Relaxed point defects in B12SiC2 (Cm)

Each is one defect in a periodic cell, named by the atoms that it adds and removes. Nearby atoms may have rearranged, and its site needn't be the most stable one. Unless it was free, the lattice is the bulk crystal's, which may come from another functional.

B in place of one Si atom (B97C16Si7, charge +2, atomic moments summing to 0.7 μB), loosely relaxed in r2SCAN:
120
Lattice="-8.8927 -5.6982 -0.0002 8.8927 -5.6982 0.0002 -5.7198 0 9.4186" pbc="T T T"
B -0.025 -11.387 0.03
B 0.003 -5.701 0.003
B 0.881 -9.884 0.618
B 0.908 -7.205 0.585
B -3.551 -7.034 0.582
B 5.337 -7.037 0.575
B -3.554 -4.377 0.573
B 5.341 -4.353 0.579
B 0.913 -4.188 0.593
B 0.882 -1.512 0.622
B -4.98 -3.764 1.448
B -0.577 -10.469 1.506
B -2.003 -9.516 1.548
B -5.011 -7.618 1.464
B -1.998 -7.571 1.536
B 3.882 -7.629 1.45
B 2.454 -6.67 1.543
B -0.544 -6.617 1.454
B -0.543 -4.773 1.452
B 2.456 -4.732 1.54
B -1.988 -3.832 1.539
B 3.894 -3.765 1.455
B -2.029 -1.913 1.541
B -0.54 -0.882 1.51
B -6.455 -6.659 1.574
B -6.499 -4.764 1.571
B -3.504 -10.028 2.349
B -7.98 -7.17 2.417
B 0.95 -7.178 2.359
B -3.499 -7.065 2.356
B -3.498 -4.347 2.356
B -7.984 -4.224 2.412
B 0.954 -4.216 2.363
B -3.507 -1.364 2.355
B -4.366 -8.544 2.829
B 0.086 -5.696 2.833
B -4.37 -2.859 2.826
B -2.605 -8.541 2.925
B 1.848 -5.695 2.932
B -2.604 -2.858 2.938
B -8.928 -5.697 3.013
B -7.105 -5.693 2.993
C -3.615 -5.703 3.242
C 5.279 -5.696 3.236
C 0.836 -8.531 3.261
C 0.843 -2.859 3.256
B -0.51 -8.566 3.81
B -4.943 -5.707 3.815
B 3.932 -5.692 3.794
B -0.486 -2.829 3.832
C -1.848 -8.559 4.375
C -6.279 -5.699 4.399
C 2.599 -5.696 4.394
C -1.838 -2.849 4.374
Si -5.274 -8.547 4.532
Si -0.835 -5.7 4.532
Si -5.27 -2.855 4.538
B -11.66 -5.701 4.636
B -9.824 -5.704 4.606
B 1.577 -8.527 4.708
B -2.857 -5.701 4.704
B 1.592 -2.859 4.709
B -1.888 -9.945 5.21
B -1.872 -1.457 5.212
B -1.955 -7.221 5.283
B -6.394 -7.033 5.307
B 2.492 -7.019 5.301
B -6.402 -4.381 5.314
B 2.494 -4.358 5.294
B -1.955 -4.178 5.289
B -3.38 -10.47 6.102
B -7.847 -7.628 6.146
B -9.276 -6.621 6.123
B -9.327 -4.844 6.102
B -3.322 -0.901 6.087
B 1.035 -7.611 6.177
B -3.402 -6.618 6.161
B -3.401 -4.78 6.161
B 1.044 -3.771 6.166
B -7.81 -3.728 6.166
B -4.839 -9.526 6.252
B -4.842 -7.577 6.257
B -0.406 -6.668 6.255
B -0.401 -4.733 6.252
B -4.835 -3.828 6.273
B -4.874 -1.9 6.267
B -10.777 -7.191 7.021
B -10.776 -4.212 7.025
B -6.348 -10.03 7.073
B -1.912 -7.184 7.057
B -6.351 -7.07 7.075
B -6.352 -4.336 7.091
B -1.908 -4.221 7.063
B -6.352 -1.355 7.09
B -7.222 -8.544 7.538
B -11.667 -5.707 7.522
B -2.773 -5.701 7.54
B -7.216 -2.847 7.55
B -5.454 -8.55 7.647
B -9.901 -5.711 7.607
B -1.015 -5.698 7.639
B -5.451 -2.843 7.668
C -2.04 -8.564 7.931
C -2.017 -2.839 7.929
C -6.473 -5.702 7.961
C 2.404 -5.689 7.976
B -3.38 -8.558 8.507
B -7.808 -5.712 8.523
B 1.055 -5.69 8.522
B -3.332 -2.838 8.548
C -4.709 -8.555 9.116
C -9.159 -5.708 9.069
C -0.279 -5.697 9.106
C -4.686 -2.838 9.117
Si -8.145 -8.547 9.238
Si -3.691 -5.702 9.241
Si -8.154 -2.86 9.237
Si -12.607 -5.696 9.252
B -1.292 -8.557 9.402
B -1.286 -2.843 9.413

B in place of one C atom (B97C15Si8, charge +1), loosely relaxed in r2SCAN:
120
Lattice="-8.8927 -5.6982 -0.0002 8.8927 -5.6982 0.0002 -5.7198 0 9.4186" pbc="T T T"
B -8.873 -5.698 0.013
B -0.007 -5.702 0.012
B 0.905 -9.877 0.585
B 0.904 -7.205 0.601
B -3.535 -7.049 0.588
B 5.344 -7.038 0.591
B -3.525 -4.352 0.59
B 5.349 -4.364 0.588
B 0.904 -4.197 0.599
B 0.905 -1.52 0.582
B -0.524 -10.465 1.491
B -4.967 -7.657 1.452
B 3.891 -7.615 1.469
B -6.415 -6.708 1.517
B -0.549 -6.619 1.469
B -0.548 -4.778 1.467
B -6.409 -4.729 1.53
B 3.896 -3.786 1.464
B -4.95 -3.75 1.468
B -0.523 -0.928 1.485
B -1.982 -9.519 1.562
B -1.998 -7.568 1.559
B 2.451 -6.669 1.557
B 2.451 -4.738 1.552
B -1.984 -3.827 1.558
B -1.985 -1.879 1.555
B -3.497 -10.035 2.366
B -7.934 -7.211 2.358
B 0.946 -7.178 2.374
B -3.526 -7.075 2.369
B -3.501 -4.317 2.37
B -7.936 -4.195 2.361
B 0.946 -4.225 2.371
B -3.496 -1.36 2.365
B -4.364 -8.565 2.842
B 0.075 -5.7 2.846
B -4.354 -2.828 2.848
B -2.606 -8.55 2.946
B -8.773 -5.701 2.869
B -7.019 -5.716 2.857
B -5.338 -5.605 2.919
B -2.598 -2.841 2.946
B 1.838 -5.7 2.95
C -3.805 -5.693 3.235
C 0.836 -8.554 3.264
C 5.27 -5.699 3.257
C 0.832 -2.853 3.26
B -0.502 -8.544 3.84
B 3.933 -5.696 3.826
B -0.502 -2.856 3.84
C -1.851 -8.548 4.397
C 2.597 -5.696 4.404
C -1.85 -2.845 4.399
B -6.302 -5.697 4.485
Si -0.909 -5.7 4.518
Si -5.285 -8.536 4.55
Si -9.72 -5.702 4.567
Si -5.274 -2.85 4.558
B 1.597 -8.527 4.734
B -11.748 -5.697 4.712
B -2.99 -5.695 4.684
B 1.589 -2.871 4.734
B -1.95 -9.886 5.301
B -1.998 -7.206 5.286
B -6.401 -7.092 5.341
B 2.493 -7.027 5.312
B 2.492 -4.365 5.309
B -6.376 -4.301 5.345
B -1.996 -4.189 5.288
B -1.951 -1.508 5.303
B -3.404 -10.471 6.168
B -7.858 -7.639 6.189
B 1.028 -7.607 6.172
B -0.429 -6.664 6.237
B -3.439 -6.617 6.169
B -3.438 -4.771 6.17
B -0.43 -4.74 6.237
B -7.85 -3.757 6.187
B 1.028 -3.786 6.175
B -3.402 -0.916 6.17
B -4.849 -9.525 6.258
B -4.864 -7.582 6.28
B -9.291 -6.681 6.271
B -9.289 -4.721 6.267
B -4.858 -3.812 6.286
B -4.85 -1.869 6.262
B -6.362 -10.036 7.08
B -10.802 -7.182 7.073
B -1.93 -7.175 7.06
B -6.368 -7.082 7.102
B -6.363 -4.313 7.105
B -10.8 -4.214 7.072
B -1.929 -4.223 7.06
B -6.362 -1.358 7.084
B -11.658 -5.696 7.532
B -2.794 -5.697 7.54
B -7.228 -8.564 7.561
B -1.036 -5.699 7.633
B -7.227 -2.832 7.56
B -5.471 -8.56 7.66
B -9.905 -5.698 7.652
B -5.47 -2.835 7.662
C -2.042 -8.545 7.958
C -6.488 -5.698 7.971
C 2.409 -5.695 7.99
C -2.042 -2.855 7.957
B -3.385 -8.538 8.506
B -7.824 -5.7 8.534
B 1.051 -5.699 8.513
B -3.384 -2.864 8.508
C -4.708 -8.55 9.119
C -9.162 -5.699 9.118
C -0.278 -5.703 9.103
C -4.708 -2.85 9.118
Si -12.573 -5.705 9.223
Si -8.139 -8.555 9.26
Si -3.7 -5.703 9.255
Si -8.139 -2.846 9.26
B -1.276 -8.537 9.414
B -1.274 -2.867 9.411

B in place of one C atom (B97C15Si8, charge +3), loosely relaxed in r2SCAN:
120
Lattice="-8.8927 -5.6982 -0.0002 8.8927 -5.6982 0.0002 -5.7198 0 9.4186" pbc="T T T"
B 0.004 -5.698 0.043
B 0.896 -9.872 0.575
B 0.904 -7.2 0.614
B -3.534 -7.043 0.591
B 5.338 -7.042 0.596
B -3.533 -4.358 0.591
B 5.339 -4.357 0.593
B 0.907 -4.196 0.616
B 0.894 -1.52 0.575
B -0.539 -10.461 1.479
B -4.96 -7.63 1.467
B 3.882 -7.62 1.475
B -6.432 -6.674 1.496
B -0.546 -6.617 1.489
B -0.545 -4.774 1.487
B -6.431 -4.736 1.493
B -4.956 -3.766 1.468
B 3.885 -3.775 1.475
B -0.539 -0.925 1.473
B -1.989 -9.511 1.565
B -1.996 -7.557 1.566
B 2.45 -6.674 1.57
B 2.451 -4.732 1.568
B -1.992 -3.844 1.567
B -1.991 -1.888 1.559
B -3.506 -10.033 2.368
B -7.951 -7.195 2.354
B 0.949 -7.177 2.385
B -3.523 -7.08 2.383
B -3.518 -4.317 2.381
B -7.949 -4.198 2.356
B 0.951 -4.219 2.386
B -3.506 -1.365 2.369
B -5.303 -5.698 2.64
B -4.363 -8.557 2.849
B -8.794 -5.697 2.849
B -4.361 -2.841 2.848
B -7.034 -5.701 2.862
B 0.079 -5.697 2.862
B -2.606 -8.551 2.952
B 1.839 -5.699 2.964
B -2.605 -2.846 2.952
C 5.253 -5.699 3.249
C 0.836 -8.565 3.261
C -3.819 -5.697 3.268
C 0.833 -2.831 3.259
B -0.513 -8.548 3.824
B 3.912 -5.697 3.814
B -0.512 -2.848 3.824
B -5.987 -5.688 4.253
C -1.853 -8.541 4.398
C 2.587 -5.699 4.426
C -1.852 -2.858 4.396
Si -5.274 -8.473 4.545
Si -9.736 -5.702 4.541
Si -0.897 -5.7 4.528
Si -5.266 -2.937 4.548
B 1.555 -8.54 4.727
B -2.978 -5.699 4.709
B 6.021 -5.698 4.693
B 1.56 -2.841 4.722
B -1.95 -9.883 5.289
B -1.989 -7.208 5.298
B 2.466 -7.057 5.296
B 2.479 -4.334 5.296
B -1.991 -4.188 5.299
B -1.947 -1.516 5.288
B -6.358 -6.963 5.402
B -6.359 -4.442 5.414
B -3.411 -10.451 6.141
B -3.395 -0.944 6.129
B -7.842 -7.598 6.176
B 1.015 -7.638 6.177
B -0.425 -6.674 6.246
B -3.414 -6.614 6.196
B -3.416 -4.78 6.194
B -0.426 -4.721 6.24
B -7.832 -3.786 6.176
B 1.027 -3.75 6.172
B -4.854 -9.491 6.268
B -4.843 -7.546 6.317
B -9.292 -6.653 6.261
B -9.302 -4.757 6.257
B -4.84 -3.854 6.331
B -4.872 -1.919 6.275
B -6.365 -10.005 7.073
B -10.804 -7.189 7.064
B -1.918 -7.177 7.076
B -6.351 -7.055 7.145
B -10.807 -4.214 7.067
B -1.919 -4.219 7.074
B -6.369 -1.389 7.077
B -6.349 -4.34 7.157
B -11.687 -5.7 7.509
B -7.233 -8.535 7.558
B -2.774 -5.697 7.564
B -1.019 -5.696 7.642
B -7.234 -2.857 7.563
B -5.471 -8.544 7.678
B -9.924 -5.698 7.651
B -5.471 -2.848 7.686
C -2.042 -8.552 7.96
C -6.492 -5.699 8.026
C 2.404 -5.692 7.951
C -2.04 -2.847 7.961
B -3.379 -8.53 8.521
B 1.041 -5.698 8.488
B -3.374 -2.868 8.527
B -7.836 -5.7 8.571
C -4.708 -8.539 9.126
C -9.187 -5.7 9.115
C -0.271 -5.701 9.117
C -4.705 -2.855 9.129
Si -12.605 -5.698 9.185
Si -8.144 -8.547 9.262
Si -3.691 -5.701 9.274
Si -8.146 -2.854 9.268
B -1.282 -8.547 9.417
B 3.176 -5.696 9.407
B -1.281 -2.852 9.416

B in place of one C atom (B97C15Si8, charge +2, atomic moments summing to 0.7 μB), loosely relaxed in r2SCAN:
120
Lattice="-8.8927 -5.6982 -0.0002 8.8927 -5.6982 0.0002 -5.7198 0 9.4186" pbc="T T T"
B -0.001 -5.698 0.026
B 0.901 -9.874 0.578
B 0.905 -7.201 0.607
B -3.532 -7.046 0.59
B 5.34 -7.036 0.594
B -3.531 -4.353 0.591
B 5.343 -4.362 0.592
B 0.906 -4.195 0.608
B 0.901 -1.521 0.578
B -0.532 -10.462 1.48
B -4.958 -7.642 1.466
B 3.887 -7.616 1.473
B -6.419 -6.681 1.514
B -0.546 -6.617 1.477
B -0.547 -4.774 1.476
B -6.418 -4.727 1.512
B -4.955 -3.752 1.467
B 3.89 -3.779 1.473
B -0.531 -0.928 1.476
B -1.985 -9.517 1.563
B -1.992 -7.567 1.561
B 2.452 -6.669 1.563
B 2.451 -4.733 1.561
B -1.989 -3.833 1.563
B -1.989 -1.881 1.557
B -3.499 -10.035 2.368
B -7.946 -7.202 2.356
B 0.948 -7.175 2.379
B -3.515 -7.08 2.375
B -3.511 -4.317 2.374
B -7.945 -4.193 2.357
B 0.949 -4.22 2.379
B -3.501 -1.362 2.368
B -4.358 -8.563 2.848
B -5.331 -5.705 2.782
B -4.358 -2.834 2.848
B -2.602 -8.553 2.948
B -8.791 -5.698 2.854
B -7.039 -5.699 2.856
B 0.077 -5.697 2.852
B -2.602 -2.843 2.948
B 1.838 -5.698 2.957
C -3.805 -5.698 3.242
C 0.835 -8.557 3.263
C 5.262 -5.699 3.254
C 0.833 -2.839 3.261
B -0.507 -8.545 3.834
B 3.923 -5.698 3.82
B -0.506 -2.852 3.834
C -1.851 -8.546 4.399
B -6.164 -5.697 4.372
C 2.592 -5.699 4.415
C -1.851 -2.851 4.397
Si -0.904 -5.699 4.521
Si -5.268 -2.89 4.549
Si -5.273 -8.514 4.55
Si -9.728 -5.702 4.553
B -7.311 -8.548 4.728
B 1.579 -8.537 4.731
B -2.989 -5.698 4.693
B 6.03 -5.698 4.703
B -1.951 -9.885 5.296
B -1.995 -7.206 5.291
B 2.481 -7.043 5.304
B 2.488 -4.351 5.302
B -1.995 -4.189 5.292
B -1.948 -1.513 5.296
B -6.376 -7.044 5.374
B -6.379 -4.352 5.379
B -3.408 -10.464 6.157
B -7.849 -7.619 6.184
B 1.021 -7.62 6.174
B -0.427 -6.667 6.24
B -3.428 -6.617 6.181
B -3.429 -4.775 6.181
B -0.428 -4.731 6.236
B -7.843 -3.766 6.185
B 1.028 -3.768 6.172
B -3.395 -0.93 6.151
B -4.852 -9.515 6.265
B -4.856 -7.567 6.297
B -9.289 -6.666 6.266
B -9.297 -4.74 6.262
B -4.854 -3.835 6.305
B -4.863 -1.893 6.269
B -6.364 -10.022 7.077
B -10.801 -7.186 7.07
B -1.924 -7.175 7.066
B -6.361 -7.071 7.124
B -6.361 -4.325 7.131
B -10.803 -4.214 7.071
B -1.924 -4.221 7.066
B -6.366 -1.373 7.081
B -11.67 -5.7 7.523
B -7.231 -8.552 7.559
B -2.785 -5.697 7.55
B -1.027 -5.698 7.636
B -7.232 -2.841 7.563
B -5.471 -8.553 7.67
B -9.912 -5.698 7.653
B -5.471 -2.842 7.674
C -2.042 -8.547 7.959
C -6.489 -5.699 7.996
C 2.408 -5.694 7.972
C -2.04 -2.852 7.959
B -3.382 -8.532 8.514
B 1.047 -5.699 8.501
B -3.379 -2.866 8.516
B -7.828 -5.699 8.555
C -4.707 -8.543 9.123
C -9.172 -5.699 9.119
C -0.274 -5.701 9.108
C -4.706 -2.851 9.124
Si -12.586 -5.7 9.208
Si -8.143 -8.553 9.262
Si -3.695 -5.7 9.264
Si -8.144 -2.847 9.266
B -1.28 -8.538 9.416
B -14.596 -5.698 9.417
B -1.278 -2.86 9.415

C in place of one B atom (B95C17Si8, charge -3), loosely relaxed in r2SCAN:
120
Lattice="-8.8927 -5.6982 -0.0002 8.8927 -5.6982 0.0002 -5.7198 0 9.4186" pbc="T T T"
B 0.009 -5.7 0.012
B -4.448 -2.859 0.008
B 0.911 -9.906 0.601
B 0.919 -7.214 0.591
B -3.522 -7.069 0.57
B 5.352 -7.06 0.599
B -3.545 -4.372 0.603
B 5.366 -4.388 0.565
B 0.906 -4.204 0.595
B 0.92 -1.511 0.589
B -0.542 -10.5 1.446
B -4.962 -7.655 1.445
B 3.917 -3.791 1.435
B -1.967 -9.547 1.522
B -1.964 -7.607 1.518
B 3.903 -7.64 1.467
B 2.466 -6.678 1.544
B -0.53 -6.631 1.463
B -0.541 -4.788 1.47
B 2.463 -4.741 1.53
B -5.003 -3.785 1.466
B -0.54 -0.935 1.464
B -6.402 -6.679 1.578
B -6.433 -4.751 1.558
B -2.013 -3.865 1.573
B -1.992 -1.902 1.554
B -3.468 -10.059 2.325
B -3.453 -7.096 2.324
B -7.939 -7.188 2.367
B 0.968 -7.184 2.358
B -3.563 -4.391 2.397
B -7.946 -4.239 2.37
B 0.961 -4.222 2.361
B -3.503 -1.394 2.37
B -4.322 -8.622 2.795
B -8.799 -5.707 2.838
B 0.096 -5.709 2.843
B -4.367 -2.871 2.842
B -2.589 -8.57 2.911
B 1.859 -5.693 2.938
B -2.612 -2.876 2.946
B -7.028 -5.707 2.98
C 0.83 -8.552 3.248
C 5.279 -5.71 3.241
C -3.73 -5.776 3.263
C 0.82 -2.859 3.251
B -0.507 -8.535 3.814
B 3.951 -5.638 3.827
B -0.514 -2.915 3.835
C -4.975 -6.272 3.915
C -1.841 -8.547 4.391
Si -5.216 -8.106 4.406
C -6.271 -5.704 4.427
C 2.616 -5.661 4.4
C -1.861 -2.829 4.409
Si -9.721 -5.708 4.545
Si -0.847 -5.675 4.534
Si -5.28 -2.873 4.54
B -2.858 -11.384 4.71
B -7.251 -8.516 4.709
B -2.912 -5.722 4.687
B -7.298 -2.846 4.715
B -1.948 -9.886 5.294
B -1.967 -7.197 5.297
B 2.501 -7.021 5.295
B -6.37 -4.365 5.298
B 2.548 -4.269 5.279
B -1.949 -4.193 5.271
B -1.973 -1.493 5.302
B -6.57 -6.969 5.388
B -3.423 -10.43 6.154
B -4.852 -9.428 6.172
B -7.904 -7.642 6.208
B 1.038 -7.62 6.162
B -0.417 -6.682 6.236
B -3.432 -6.603 6.168
B -3.394 -4.767 6.161
B -7.837 -3.771 6.167
B 1.076 -3.781 6.169
B -4.858 -1.868 6.246
B -3.423 -0.894 6.168
B -4.879 -7.55 6.293
B -9.325 -6.681 6.268
B -9.297 -4.728 6.254
B -0.36 -4.744 6.287
B -4.842 -3.819 6.257
B -6.32 -10.006 7.04
B -1.907 -4.219 7.042
B -10.833 -7.165 7.069
B -1.917 -7.168 7.076
B -6.392 -7.059 7.103
B -6.35 -4.317 7.076
B -10.808 -4.209 7.067
B -6.367 -1.353 7.068
B -11.692 -5.676 7.541
B -2.768 -5.697 7.542
B -7.222 -2.839 7.549
B -7.219 -8.564 7.556
B -5.457 -8.543 7.641
B -9.928 -5.697 7.644
B -0.993 -5.704 7.642
B -5.462 -2.841 7.645
C 2.416 -5.676 7.945
C -2.044 -2.851 7.942
C -2.04 -8.544 7.961
C -6.492 -5.677 7.983
B 1.027 -5.613 8.427
B -3.388 -8.517 8.513
B -7.829 -5.702 8.536
B -3.368 -2.859 8.533
C -4.71 -8.564 9.122
C -9.169 -5.709 9.103
C -0.263 -5.741 9.109
C -4.706 -2.861 9.112
Si -8.124 -8.593 9.226
Si -3.681 -5.716 9.238
Si -12.591 -5.711 9.263
Si -8.141 -2.862 9.264
B 3.164 -5.705 9.409
B -1.258 -2.866 9.398

C in place of one B atom (B95C17Si8, charge -5), loosely relaxed in r2SCAN:
120
Lattice="-8.8927 -5.6982 -0.0002 8.8927 -5.6982 0.0002 -5.7198 0 9.4186" pbc="T T T"
B -4.47 -8.505 0
B -8.843 -5.716 0.004
B -0.009 -5.723 0.016
B 5.414 -6.997 0.547
B 0.813 -9.891 0.55
B 0.904 -7.243 0.569
B -3.554 -7.012 0.613
B -3.485 -4.297 0.569
B 5.351 -4.32 0.584
B 0.908 -4.204 0.582
B 0.825 -1.545 0.668
B -6.355 -4.388 0.952
B 3.963 -7.561 1.41
B -4.912 -3.668 1.381
B -0.522 -10.485 1.492
B -5.018 -7.588 1.51
B 2.475 -6.669 1.512
B -0.535 -6.638 1.475
B -0.533 -4.797 1.467
B 2.452 -4.738 1.53
B -1.961 -3.809 1.531
B 3.894 -3.75 1.46
B -0.561 -0.905 1.528
B -1.974 -9.499 1.556
B -2.001 -7.559 1.56
B -1.959 -1.846 1.557
B -6.454 -6.592 1.653
B -7.73 -4.293 2.282
B -3.454 -4.297 2.335
B -3.464 -1.324 2.312
B -3.497 -9.999 2.356
B -7.979 -7.208 2.397
B 0.971 -7.224 2.356
B -3.528 -7.022 2.399
B 0.951 -4.25 2.364
B -4.36 -8.537 2.847
B 0.1 -5.734 2.849
B -4.342 -2.753 2.783
B -2.596 -8.529 2.947
B -8.814 -5.723 2.882
B 1.863 -5.734 2.926
B -2.601 -2.824 2.922
C -7.165 -5.795 2.979
C 0.891 -8.624 3.212
C 5.287 -5.676 3.227
C -3.666 -5.645 3.246
C 0.82 -2.894 3.259
B -0.454 -8.795 3.791
B 3.964 -5.761 3.819
B -0.542 -2.742 3.767
B -5.003 -5.181 3.864
C -1.805 -8.545 4.382
C 2.626 -5.75 4.393
C -6.402 -5.74 4.371
Si -5.249 -3.178 4.422
C -1.862 -2.835 4.396
Si -5.293 -8.535 4.535
Si -9.719 -5.662 4.533
Si -0.851 -5.703 4.544
B -2.85 -11.385 4.701
B -2.885 -5.677 4.694
B -7.268 -2.904 4.709
B 1.575 -2.879 4.71
B -1.963 -9.873 5.308
B -1.943 -7.215 5.299
B -6.431 -7.055 5.272
B 2.53 -7.123 5.288
B 2.506 -4.383 5.293
B -1.968 -4.183 5.307
B -1.955 -1.498 5.294
B -6.566 -4.44 5.352
B -3.406 -0.949 6.125
B -3.414 -10.46 6.155
B -4.858 -9.511 6.247
B -7.872 -7.65 6.155
B -4.865 -7.581 6.243
B 1.058 -7.62 6.153
B -9.31 -6.673 6.232
B -3.411 -6.632 6.161
B -3.428 -4.797 6.187
B -7.899 -3.768 6.22
B 1.031 -3.793 6.168
B -4.855 -1.962 6.169
B -0.416 -6.681 6.26
B -9.336 -4.71 6.272
B -0.434 -4.724 6.254
B -4.887 -3.869 6.289
B -10.791 -7.183 7.043
B -6.332 -1.402 7.041
B -6.361 -10.041 7.066
B -1.958 -7.222 7.101
B -6.382 -7.087 7.054
B -6.398 -4.348 7.087
B -10.822 -4.2 7.082
B -1.954 -4.196 7.101
B -7.235 -8.563 7.536
B -11.7 -5.688 7.483
B -2.78 -5.715 7.546
B -7.213 -2.838 7.545
B -5.467 -8.538 7.646
B -9.94 -5.696 7.629
B -1.025 -5.694 7.643
B -5.441 -2.866 7.655
C 2.44 -5.727 7.939
C -2.06 -8.573 8.015
C -6.511 -5.729 7.973
C -2.073 -2.815 7.969
B 1.113 -5.779 8.529
B -7.851 -5.682 8.52
B -3.373 -2.381 8.652
B -3.276 -8.991 8.935
C -4.771 -8.561 9.077
C -9.177 -5.672 9.107
C -0.236 -5.641 9.086
Si -12.541 -5.932 9.172
Si -3.711 -5.709 9.229
C -4.735 -2.865 9.152
Si -8.055 -2.785 9.236
Si -8.15 -8.521 9.254
B -1.166 -8.484 9.359

C in place of one B atom (B95C17Si8, charge -2, atomic moments summing to 0.6 μB), loosely relaxed in r2SCAN:
120
Lattice="-8.8927 -5.6982 -0.0002 8.8927 -5.6982 0.0002 -5.7198 0 9.4186" pbc="T T T"
B -4.451 -8.54 0.003
B 0.002 -5.703 0.009
B 0.914 -9.888 0.585
B 0.905 -7.202 0.592
B -3.553 -7.025 0.601
B 5.365 -7.018 0.565
B -3.526 -4.335 0.571
B 5.36 -4.341 0.587
B 0.917 -4.189 0.586
B 0.911 -1.497 0.595
B 3.915 -7.605 1.435
B -4.961 -3.745 1.449
B -0.545 -0.903 1.442
B -0.544 -10.46 1.456
B -1.99 -9.498 1.548
B -5.003 -7.616 1.465
B 2.463 -6.667 1.539
B -0.546 -6.61 1.469
B -0.533 -4.768 1.455
B 2.464 -4.732 1.541
B -1.967 -3.804 1.517
B 3.905 -3.762 1.46
B -1.974 -1.859 1.517
B -2.018 -7.54 1.561
B -6.435 -6.664 1.561
B -6.408 -4.729 1.569
B -3.453 -4.307 2.328
B -3.471 -1.342 2.327
B -3.495 -10.01 2.362
B -7.949 -7.168 2.364
B 0.955 -7.182 2.367
B -3.563 -7.009 2.398
B -7.935 -4.222 2.361
B 0.961 -4.22 2.36
B -4.365 -8.534 2.836
B -8.81 -5.695 2.83
B 0.094 -5.694 2.838
B -4.323 -2.777 2.794
B -2.611 -8.522 2.938
B 1.857 -5.709 2.939
B -2.589 -2.83 2.908
B -7.043 -5.702 2.971
C 0.833 -8.554 3.25
C 5.282 -5.689 3.235
C 0.826 -2.851 3.247
C -3.721 -5.623 3.279
B -0.488 -8.555 3.843
B 3.953 -5.759 3.821
B -0.51 -2.854 3.813
C -4.995 -5.137 3.887
C -1.843 -8.555 4.394
C -6.284 -5.697 4.415
C 2.617 -5.739 4.395
Si -5.219 -3.279 4.411
C -1.847 -2.849 4.387
Si -5.282 -8.531 4.532
Si -9.727 -5.698 4.542
Si -0.851 -5.699 4.537
B -2.884 -5.684 4.69
B -7.254 -2.893 4.714
B 1.594 -2.855 4.712
B -2.86 -0.009 4.705
B -1.967 -9.898 5.298
B -1.946 -7.205 5.288
B 2.546 -7.126 5.277
B -6.373 -7.032 5.288
B 2.507 -4.378 5.291
B -1.971 -4.194 5.294
B -1.952 -1.511 5.29
B -6.558 -4.434 5.387
B -3.424 -0.96 6.146
B -3.423 -10.493 6.161
B -4.852 -9.526 6.242
B -7.838 -7.624 6.16
B -4.847 -7.579 6.247
B 1.07 -7.614 6.154
B -0.379 -6.663 6.248
B -3.399 -6.62 6.159
B -3.424 -4.795 6.184
B -0.405 -4.728 6.242
B -7.899 -3.763 6.211
B 1.046 -3.775 6.163
B -4.864 -1.966 6.164
B -9.295 -6.675 6.255
B -9.325 -4.725 6.265
B -4.884 -3.861 6.301
B -6.339 -1.392 7.042
B -6.355 -10.037 7.063
B -10.809 -7.189 7.061
B -1.9 -7.182 7.055
B -6.352 -7.077 7.069
B -6.399 -4.34 7.108
B -10.831 -4.233 7.066
B -1.913 -4.226 7.067
B -7.219 -8.553 7.542
B -11.691 -5.719 7.535
B -2.759 -5.71 7.543
B -5.46 -8.552 7.638
B -9.929 -5.704 7.642
B -0.998 -5.695 7.636
B -5.462 -2.855 7.634
B -7.23 -2.835 7.553
C -2.039 -8.552 7.946
C 2.434 -5.711 7.938
C -6.498 -5.725 7.983
C -2.046 -2.856 7.959
B -3.372 -8.549 8.523
B -7.838 -5.696 8.532
B 1.1 -5.744 8.512
B -3.4 -2.851 8.494
C -4.708 -8.542 9.105
C -9.175 -5.69 9.102
C -0.241 -5.674 9.091
C -4.714 -2.841 9.114
Si -3.691 -5.701 9.245
Si -8.129 -2.822 9.228
Si -8.144 -8.531 9.256
Si -12.582 -5.698 9.264
B -5.718 -11.392 9.414
B -1.262 -8.536 9.403
